Relaxed crystal structures

Cs2SrF4 (I4/mmm), relaxed in r2SCAN0:
{"group": "I4/mmm", "cell": {"a": 4.719, "c": 14.887}, "sites": [["Cs", "4e", 0, 0, 0.3519], ["Sr", "2a", 0, 0, 0], ["F", "4c", 0, 0.5, 0], ["F", "4e", 0, 0, 0.1605]]}

Na2MgF4 (I4/mmm), relaxed in r2SCAN0:
{"group": "I4/mmm", "cell": {"a": 3.819, "c": 11.652}, "sites": [["Na", "4e", 0, 0, 0.3532], ["Mg", "2a", 0, 0, 0], ["F", "4c", 0, 0.5, 0], ["F", "4e", 0, 0, 0.1674]]}

Na2BeF4 (I4/mmm), relaxed in r2SCAN0:
{"group": "I4/mmm", "cell": {"a": 3.461, "c": 11.295}, "sites": [["Na", "4e", 0, 0, 0.3538], ["Be", "2a", 0, 0, 0], ["F", "4c", 0, 0.5, 0], ["F", "4e", 0, 0, 0.1558]]}
